Relaxed surfaces of GaSn2Bi (R3m)

Miller indices refer to the conventional cell with roughly a = 4.5 Å, c = 22.2 Å. A slab's termination, or an adsorbate's site, needn't be the most stable one. Unless it was free, the lattice is the bulk crystal's, which may come from another functional.

A (11-20) slab with Bi6Ga2 beyond the crystal's formula (Bi10Ga6Sn8), relaxed in r2SCAN+rVV10:
24
Lattice="7.865 0 0 -2.6387 7.4362 0 0 0 25.8489" pbc="T T F"
Bi 2.689 0.82 6.911
Bi 2.375 3.855 6.956
Bi 5.35 4.551 7.038
Ga -2.318 7.17 7.794
Ga -1.37 3.864 9.44
Sn 1.188 4.573 9.505
Sn 1.191 7.403 9.467
Bi 6.557 1.059 9.557
Ga 7.845 0.045 11.799
Sn 2.484 0.922 11.754
Sn 2.54 3.731 11.816
Bi 5.283 4.712 11.778
Sn 3.859 0.012 14.033
Ga 6.526 3.763 14.049
Bi 6.602 0.994 14.071
Sn 1.165 4.64 14.095
Sn 2.507 0.854 16.344
Bi 5.238 4.777 16.292
Ga -0.051 0.146 16.409
Sn 2.51 3.685 16.382
Ga -0.998 3.452 18.055
Bi 6.669 0.833 18.811
Bi 3.694 0.136 18.893
Bi 1.37 4.538 18.938

A (11-20) slab with Bi9Ga3 beyond the crystal's formula (Bi16Ga10Sn14), relaxed in r2SCAN+rVV10:
40
Lattice="7.8905 0 0 -2.6302 14.8243 0 0 0 23.5711" pbc="T T F"
Bi 2.473 4.6 6.924
Bi 0.244 11.33 6.933
Bi 5.165 12.023 6.925
Bi 5.109 0.798 7.027
Bi -0.103 8.296 7.028
Sn 5.257 3.718 7.32
Ga 2.291 7.208 7.777
Ga 4.901 14.619 7.78
Ga -1.126 7.473 9.433
Bi 1.445 0.887 9.533
Sn 1.349 3.818 9.513
Sn 6.614 4.833 9.501
Bi 4.09 8.31 9.529
Sn 3.975 11.249 9.485
Sn 1.299 12.176 9.497
Ga 1.471 14.82 9.466
Ga 0.075 0.023 11.786
Bi 5.325 0.869 11.786
Sn 5.32 3.776 11.786
Sn 2.708 4.793 11.786
Ga 2.724 7.453 11.786
Bi 0.072 8.253 11.786
Sn 0.05 11.156 11.786
Sn 5.323 12.187 11.786
Bi 1.445 0.887 14.038
Bi 4.09 8.31 14.043
Sn 1.349 3.818 14.058
Sn 6.614 4.833 14.07
Ga -1.126 7.473 14.138
Sn 3.975 11.249 14.086
Sn 1.299 12.176 14.074
Ga 1.471 14.82 14.105
Ga 2.291 7.208 15.794
Ga 4.901 14.619 15.791
Sn 5.257 3.718 16.251
Bi 5.109 0.798 16.545
Bi -0.103 8.296 16.543
Bi 2.473 4.6 16.647
Bi 0.244 11.33 16.638
Bi 5.165 12.023 16.647

A (11-20) slab with Bi4Sn4 beyond the crystal's formula (Bi8Ga4Sn12), relaxed in r2SCAN+rVV10:
24
Lattice="7.865 0 0 -2.6387 7.4362 0 0 0 25.8489" pbc="T T F"
Sn 2.688 0.647 6.702
Bi 7.618 0.065 7.037
Bi 5.386 4.483 7.02
Sn 2.81 3.314 7.673
Sn 3.829 0.199 9.355
Ga -1.339 3.835 9.427
Sn 1.157 4.767 9.455
Bi 6.609 1.06 9.687
Sn 2.502 0.977 11.732
Bi 5.286 4.681 11.745
Sn 2.5 3.805 11.78
Ga -2.592 7.435 11.88
Ga -1.273 3.717 13.969
Sn 3.82 0.087 14.069
Bi 6.605 0.963 14.104
Sn 1.183 4.696 14.117
Bi 5.29 4.778 16.162
Ga -0.019 0.117 16.422
Sn 2.477 1.049 16.394
Sn 2.51 3.917 16.494
Sn 1.49 7.033 18.176
Bi 6.705 0.765 18.829
Bi 6.299 3.783 18.811
Sn 1.369 4.365 19.147

A (11-20) slab with Bi3Ga9 beyond the crystal's formula (Bi10Ga16Sn14), relaxed in r2SCAN+rVV10:
40
Lattice="7.8905 0 0 -2.6302 14.8243 0 0 0 23.5711" pbc="T T F"
Bi 5.121 0.846 7.025
Bi -0.189 8.265 7.02
Sn 2.834 4.742 7.105
Ga -2.139 12.351 7.579
Ga 4.912 14.659 7.747
Ga 5.039 3.427 7.832
Ga 2.221 7.238 7.804
Ga -0.202 10.861 7.774
Ga 4.063 0.002 9.448
Sn 1.4 3.863 9.381
Sn 4.083 11.306 9.404
Sn 1.372 12.171 9.438
Bi 1.422 0.925 9.548
Sn 6.595 4.793 9.469
Ga -1.244 7.451 9.451
Bi 4.017 8.363 9.566
Ga 0.073 0.034 11.786
Bi 5.3 0.861 11.786
Sn 5.302 3.794 11.786
Sn 2.645 4.779 11.786
Ga 2.643 7.446 11.786
Bi 0.002 8.307 11.786
Sn 0.095 11.238 11.786
Sn 5.315 12.207 11.786
Bi 1.422 0.925 14.023
Bi 4.017 8.363 14.006
Ga 4.063 0.002 14.123
Sn 6.595 4.793 14.102
Ga -1.244 7.451 14.12
Sn 1.372 12.171 14.134
Sn 1.4 3.863 14.19
Sn 4.083 11.306 14.167
Ga 5.039 3.427 15.739
Ga 2.221 7.238 15.768
Ga -0.202 10.861 15.797
Ga 4.912 14.659 15.824
Ga -2.139 12.351 15.992
Bi 5.121 0.846 16.546
Sn 2.834 4.742 16.467
Bi -0.189 8.265 16.551

A (11-20) slab with Bi2Ga6 beyond the crystal's formula (Bi6Ga10Sn8), relaxed in r2SCAN+rVV10:
24
Lattice="7.865 0 0 -2.6387 7.4362 0 0 0 25.8489" pbc="T T F"
Bi 5.368 4.531 6.98
Ga 2.199 1.257 7.593
Ga 2.945 3.588 7.737
Ga -2.349 7.144 7.776
Sn 3.749 0.031 9.415
Ga -1.337 3.779 9.397
Sn 1.188 4.62 9.419
Bi 6.536 0.987 9.616
Bi 5.281 4.683 11.717
Sn 2.493 0.899 11.793
Sn 2.518 3.726 11.753
Ga 7.856 0.022 11.868
Ga 6.537 3.74 13.981
Sn 3.837 0.008 14.095
Bi 6.6 0.965 14.132
Sn 1.174 4.617 14.056
Bi 5.217 4.705 16.233
Sn 2.507 0.902 16.43
Sn 2.43 3.749 16.434
Ga -0.017 0.061 16.452
Ga -1.029 3.426 18.073
Ga 1.626 7.306 18.112
Ga 0.88 4.975 18.256
Bi 6.687 0.813 18.869
